Relaxed structures: In0.6875Ga0.3125As/In0.375Ga0.625As0.75Sb0.25 on In0.625Al0.375As(001)

Each layer is strained to the substrate's lattice, and an alloy is one quasirandom cell.

Bulk In0.375Ga0.625As0.75Sb0.25, strained in its (001) plane (12 As, 10 Ga, 6 In and 4 Sb atoms), relaxed in r2SCAN+rVV10:
32
Lattice="8.3835 0 0 0 8.3835 0 0 0 11.8579" pbc="T T T"
In 4.224 0.027 0.595
Ga 4.183 4.152 0.698
In 8.317 0.034 0.788
Ga 0.017 4.144 0.866
As 6.257 4.183 2.1
As 2.128 4.081 2.216
As 6.219 8.377 2.284
Sb 2.135 0.092 2.393
In 6.271 2.152 3.757
In 6.27 6.219 3.756
Ga 2.11 2.22 3.857
In 2.104 6.151 3.861
As 0.073 2.15 5.272
As 4.117 2.154 5.274
As 4.224 6.252 5.381
As 8.346 6.254 5.383
Ga 4.238 0.041 6.604
Ga 8.334 0.041 6.652
Ga 0.017 4.167 6.733
Ga 4.183 4.169 6.697
As 6.255 0.114 8.032
As 6.265 4.095 7.998
As 2.133 4.19 8.103
Sb 2.129 8.379 8.163
Ga 6.198 2.153 9.47
In 6.211 6.255 9.479
Ga 2.193 2.22 9.58
Ga 2.196 6.154 9.593
As 4.225 2.218 10.976
Sb 8.355 2.205 10.982
Sb 0.077 6.169 11.1
As 4.132 6.156 11.087

A superlattice of the two layers (43 As, 19 Ga, 29 In and 5 Sb atoms), relaxed in r2SCAN:
96
Lattice="8.3835 0 0 0 8.3835 0 0 0 35.7177" pbc="T T T"
In 0.024 0.036 0.718
Ga 4.16 0.032 0.725
In 8.377 4.171 0.745
In 4.193 4.178 0.793
As 2.2 0.016 2.219
As 6.177 0.049 2.157
As 2.08 4.195 2.293
As 6.299 4.163 2.287
In 6.25 6.319 3.725
In 2.13 2.098 3.824
In 6.246 2.081 3.829
In 2.131 6.303 3.805
As 8.38 2.087 5.328
As 8.352 6.31 5.261
As 4.188 2.203 5.44
As 4.225 6.197 5.373
In 8.353 4.225 6.843
In 4.211 8.367 6.831
In 8.35 8.363 6.844
Ga 4.214 4.227 6.855
As 2.198 4.296 8.273
As 2.095 8.286 8.322
As 6.275 0.003 8.415
As 6.177 4.195 8.365
In 2.129 2.097 9.725
Ga 6.24 2.09 9.74
Ga 2.135 6.297 9.718
Ga 6.249 6.296 9.73
As 0.003 6.282 10.999
As 8.28 2.096 11.093
As 4.19 6.387 11.13
As 4.282 1.988 11.223
In 4.201 4.213 12.597
In 8.367 4.217 12.582
Ga 4.22 8.353 12.648
In 8.359 8.352 12.615
As 2.088 4.188 14.099
As 6.288 4.222 14.118
As 6.197 8.341 14.134
As 2.188 8.371 14.068
In 2.115 2.095 15.641
In 6.271 2.123 15.629
In 6.273 6.245 15.723
In 2.111 6.271 15.653
As 4.199 2.196 17.214
As 8.378 2.18 17.172
As 0.024 6.181 17.23
As 4.168 6.163 17.265
In 4.246 0.004 18.636
In 8.32 0.009 18.625
Ga 0.027 4.158 18.648
Ga 4.169 4.159 18.698
As 6.306 4.182 19.98
As 2.081 4.099 20.113
As 6.29 8.375 20.216
Sb 2.085 0.08 20.307
In 6.307 2.163 21.646
In 6.308 6.205 21.649
Ga 2.086 2.226 21.734
In 2.08 6.147 21.768
As 4.119 2.155 23.119
As 0.082 2.151 23.176
As 4.231 6.25 23.235
As 8.348 6.252 23.299
Ga 4.239 0.042 24.458
Ga 8.337 0.043 24.54
Ga 4.184 4.166 24.546
Ga 0.018 4.163 24.619
As 6.252 0.115 25.892
As 6.259 4.093 25.85
As 2.139 4.186 25.954
Sb 2.137 8.377 26.029
Ga 6.199 2.156 27.315
In 6.22 6.251 27.325
Ga 2.198 2.226 27.429
Ga 2.202 6.141 27.44
As 4.231 2.227 28.805
Sb 8.355 2.218 28.821
Sb 0.083 6.15 28.947
As 4.139 6.144 28.914
In 4.212 0.025 30.239
Ga 4.198 4.15 30.382
In 8.316 0.033 30.456
Ga 0.012 4.136 30.59
As 6.236 4.182 31.823
As 2.161 4.072 31.899
As 6.202 8.378 31.91
Sb 2.143 0.098 32.034
In 6.236 2.105 33.427
In 6.23 6.267 33.426
Ga 2.151 2.202 33.522
In 2.14 6.164 33.498
As 0.079 2.132 34.844
As 8.359 6.27 34.94
As 4.116 2.049 34.994
As 4.204 6.361 35.081
